Relaxed structures: Fm-3m GeTe(100) on F-43m GaP(110)

6 cells of GeTe(100) on 5 of GaP(110), with [01-3] along [1-11]; the film is strained by +2.2% and −3.6% in the plane and +0.2% along its normal. The learned potential PET-MAD placed the film on the substrate, for up to three pairs of terminations. DFT then relaxed up to 6 Å on each side of the interface, with the rest of the substrate held and the rest of the film rigid, and the same atoms of each slab alone.

The strained slab of Fm-3m GeTe(100) alone (48 Ge and 48 Te atoms), relaxed in r2SCAN+rVV10:
96
Lattice="-7.6854 5.4344 0 -3.8427 -10.8689 0 0 0 34.56" pbc="T T F"
Te -3.433 -8.986 6.814
Te -5.354 -5.364 6.814
Te -1.511 -3.552 6.814
Te -7.275 -1.741 6.814
Te -3.432 0.071 6.814
Te -5.354 3.694 6.814
Ge -6.589 -8.102 7.011
Ge -2.746 -6.291 7.012
Ge -8.51 -4.48 7.012
Ge -4.667 -2.668 7.011
Ge -0.825 -0.857 7.012
Ge -6.588 0.955 7.012
Ge -3.656 -8.991 9.666
Ge -5.577 -5.368 9.666
Ge -1.735 -3.557 9.666
Ge -7.499 -1.745 9.666
Ge -3.656 0.066 9.666
Ge -5.577 3.689 9.666
Te -6.32 -8.082 9.786
Te -2.478 -6.271 9.786
Te -8.242 -4.459 9.786
Te -4.399 -2.647 9.786
Te -0.556 -0.836 9.786
Te -6.32 0.975 9.786
Te -3.524 -8.986 12.813
Ge -6.406 -8.081 12.813
Ge -2.563 -6.269 12.813
Te -5.445 -5.363 12.813
Ge -8.327 -4.457 12.813
Te -1.603 -3.552 12.813
Ge -4.485 -2.646 12.813
Te -7.367 -1.74 12.813
Ge -0.642 -0.835 12.813
Te -3.524 0.071 12.813
Ge -6.406 0.977 12.813
Te -5.445 3.694 12.813
Ge -3.524 -8.986 15.791
Te -6.406 -8.081 15.791
Te -2.563 -6.269 15.791
Ge -5.445 -5.363 15.791
Te -8.327 -4.457 15.791
Ge -1.603 -3.552 15.791
Te -4.485 -2.646 15.791
Ge -7.367 -1.74 15.791
Te -0.642 -0.835 15.791
Ge -3.524 0.071 15.791
Te -6.406 0.977 15.791
Ge -5.445 3.694 15.791
Te -3.524 -8.986 18.768
Ge -6.406 -8.081 18.768
Ge -2.563 -6.269 18.768
Te -5.445 -5.363 18.768
Ge -8.327 -4.457 18.768
Te -1.603 -3.552 18.768
Ge -4.485 -2.646 18.768
Te -7.367 -1.74 18.768
Ge -0.642 -0.835 18.768
Te -3.524 0.071 18.768
Ge -6.406 0.977 18.768
Te -5.445 3.694 18.768
Ge -3.524 -8.986 21.746
Te -6.406 -8.081 21.746
Te -2.563 -6.269 21.746
Ge -5.445 -5.363 21.746
Te -8.327 -4.457 21.746
Ge -1.603 -3.552 21.746
Te -4.485 -2.646 21.746
Ge -7.367 -1.74 21.746
Te -0.642 -0.835 21.746
Ge -3.524 0.071 21.746
Te -6.406 0.977 21.746
Ge -5.445 3.694 21.746
Te -3.633 -8.992 24.756
Te -5.554 -5.369 24.756
Te -1.712 -3.557 24.756
Te -7.476 -1.746 24.756
Te -3.633 0.066 24.756
Te -5.554 3.689 24.756
Ge -6.311 -8.081 24.865
Ge -2.468 -6.269 24.865
Ge -8.232 -4.458 24.865
Ge -4.389 -2.647 24.865
Ge -0.547 -0.835 24.865
Ge -6.311 0.976 24.865
Ge -3.36 -8.97 27.534
Ge -5.281 -5.347 27.534
Ge -1.438 -3.535 27.534
Ge -7.202 -1.724 27.534
Ge -3.36 0.088 27.534
Ge -5.281 3.711 27.534
Te -6.547 -8.093 27.728
Te -2.704 -6.281 27.728
Te -8.468 -4.47 27.728
Te -4.626 -2.658 27.728
Te -0.783 -0.847 27.728
Te -6.547 0.965 27.728
